Relaxed surfaces of RaPo (P63/mmc)

Miller indices refer to the conventional cell with roughly a = 5.1 Å, c = 17.4 Å. A slab's termination, or an adsorbate's site, needn't be the most stable one. Unless it was free, the lattice is the bulk crystal's, which may come from another functional.

A (10-10) slab (12 Po and 12 Ra atoms), relaxed in r2SCAN with the first 14 atoms held:
24
Lattice="5.1745 0 0 0 17.606 0 0 0 30.8576" pbc="T T F"
Ra 0 2.166 12.441
Ra 0 6.637 12.441
Po 0 13.205 12.441
Po 2.587 4.402 13.935
Ra 2.587 10.969 13.935
Ra 2.587 15.44 13.935
Po 0 0 15.429
Po 0 8.803 15.429
Ra 2.587 2.166 16.923
Ra 2.587 6.637 16.923
Po 2.587 13.205 16.923
Po 0 4.402 18.416
Ra 0 10.969 18.416
Ra 0 15.44 18.416
Po 2.587 13.205 8.318
Ra 0 11.004 9.51
Ra 0 15.405 9.51
Po 2.587 0.106 10.987
Po 2.587 8.697 10.987
Po 2.587 8.909 19.871
Po 2.587 17.5 19.871
Ra 0 2.201 21.348
Ra 0 6.602 21.348
Po 2.587 4.402 22.54

A (11-28) slab (28 Po and 28 Ra atoms), relaxed in r2SCAN:
56
Lattice="8.9626 0 0 0 27.1733 0 0 0 26.0306" pbc="T T F"
Po 1.824 4.99 8.042
Po 4.442 11.78 7.975
Po 7.138 18.576 8.042
Po 4.52 25.367 7.975
Ra 2.969 8.424 8.141
Ra 5.994 22.011 8.141
Ra 3.194 1.563 8.173
Ra 5.769 15.149 8.173
Po 0.018 9.617 9.61
Po 8.944 23.204 9.61
Ra 7.729 6.085 9.654
Ra 1.571 12.983 9.746
Ra 1.233 19.671 9.654
Ra 7.391 26.57 9.746
Po 6.038 2.852 9.783
Po 2.924 16.439 9.783
Po 4.619 7.679 11.212
Ra 6.034 11.075 11.189
Po 4.344 21.266 11.212
Ra 2.929 24.662 11.189
Po 1.475 0.923 11.304
Po 7.487 14.509 11.304
Ra 3.056 4.354 11.42
Ra 5.907 17.941 11.42
Ra 1.522 9.074 12.911
Ra 7.44 22.66 12.911
Po 0 5.704 13.015
Po 3.034 12.497 13.015
Po 0 19.29 13.015
Po 5.928 26.084 13.015
Ra 7.44 2.334 13.12
Ra 1.522 15.92 13.12
Ra 5.907 7.053 14.61
Ra 3.056 20.639 14.61
Po 7.487 10.484 14.727
Po 1.475 24.071 14.727
Ra 2.929 0.332 14.841
Po 4.344 3.728 14.819
Ra 6.034 13.918 14.841
Po 4.619 17.315 14.819
Po 2.924 8.555 16.247
Po 6.038 22.142 16.247
Ra 1.571 12.011 16.285
Ra 7.391 25.598 16.285
Po 8.944 1.79 16.42
Ra 1.233 5.323 16.376
Po 0.018 15.377 16.42
Ra 7.729 18.909 16.376
Ra 5.994 2.983 17.89
Ra 5.769 9.845 17.858
Ra 2.969 16.57 17.89
Ra 3.194 23.431 17.858
Po 7.138 6.417 17.989
Po 1.824 20.004 17.989
Po 4.442 13.214 18.056
Po 4.52 26.8 18.056

A (10-11) slab (24 Po and 24 Ra atoms), relaxed in r2SCAN with the first 18 atoms held:
48
Lattice="10.3491 0 0 2.5873 18.1674 0 0 0 28.9484" pbc="T T F"
Po 5.175 17.062 12.303
Po 10.349 17.062 12.303
Po 2.587 12.428 12.665
Po 7.762 12.428 12.665
Ra 5.175 9.893 13.561
Ra 10.349 9.893 13.561
Ra 5.175 0.625 14.285
Ra 10.349 0.625 14.285
Po 2.587 7.426 14.474
Po 7.762 7.426 14.474
Ra 5.175 14.226 14.664
Ra 10.349 14.226 14.664
Ra 5.175 4.958 15.387
Ra 10.349 4.958 15.387
Po 2.587 2.423 16.284
Po 7.762 2.423 16.284
Po 2.587 15.957 16.646
Po 7.762 15.957 16.646
Po 10.346 0.321 8.037
Po 5.214 13.378 8.55
Po 10.309 13.386 8.547
Ra 7.767 10.981 9.186
Ra 2.582 11.074 9.283
Ra 2.588 15.414 9.934
Ra 2.389 1.628 10.098
Ra 7.962 1.631 10.105
Po 5.172 8.526 10.173
Po 10.352 8.5 10.153
Ra 7.76 15.117 10.293
Ra 2.601 6.254 11.11
Ra 7.749 6.252 11.116
Po 5.172 3.564 11.635
Po 10.355 3.655 11.868
Po 10.343 11.196 17.081
Po 5.177 11.287 17.313
Ra 2.6 8.6 17.832
Ra 7.748 8.597 17.838
Ra 5.176 17.901 18.656
Po 5.177 6.325 18.776
Po 10.346 6.351 18.796
Ra 2.387 13.22 18.843
Ra 7.96 13.223 18.851
Ra 10.348 17.604 19.014
Ra 7.767 3.777 19.666
Ra 2.582 3.87 19.762
Po 5.135 1.473 20.398
Po 10.389 1.465 20.401
Po 10.352 14.53 20.912

A (10-13) slab (24 Po and 24 Ra atoms), relaxed in r2SCAN:
48
Lattice="10.3491 0 0 2.5873 22.152 0 0 0 26.605" pbc="T T F"
Po 2.563 21.762 8.023
Ra 2.599 18.559 9.244
Ra 7.77 18.271 9.305
Po 2.588 4.547 9.573
Po 7.759 4.546 9.569
Ra 5.177 6.989 9.652
Ra 10.345 6.985 9.659
Po 2.594 9.734 9.709
Po 7.753 9.764 9.708
Ra 10.377 12.212 9.967
Ra 5.145 12.217 10.103
Po 2.569 15.013 10.125
Ra 2.343 1.104 10.243
Ra 7.984 1.11 10.249
Po 7.774 14.964 10.153
Po 5.267 19.416 11.419
Po 10.276 19.385 11.433
Ra 5.147 15.786 12.656
Ra 10.375 15.793 12.679
Po 5.169 1.623 12.8
Po 10.345 1.687 12.977
Ra 2.605 4.426 13.18
Ra 7.743 4.433 13.174
Po 5.175 6.997 13.302
Po 10.349 6.997 13.302
Ra 2.606 9.56 13.431
Ra 7.744 9.567 13.425
Po 10.353 12.306 13.628
Po 5.18 12.37 13.805
Ra 2.561 20.352 13.926
Ra 7.79 20.359 13.949
Po 7.669 16.729 15.186
Po 2.66 16.76 15.172
Ra 2.365 12.883 16.355
Ra 8.006 12.889 16.362
Ra 5.204 1.776 16.502
Po 10.367 21.132 16.48
Po 5.162 21.181 16.452
Ra 10.321 1.781 16.638
Po 2.596 4.229 16.897
Po 7.755 4.259 16.896
Ra 10.353 7.008 16.946
Ra 5.172 7.004 16.953
Po 2.59 9.447 17.036
Po 7.761 9.446 17.032
Ra 5.167 17.874 17.3
Ra 10.337 17.586 17.361
Po 10.373 14.383 18.582
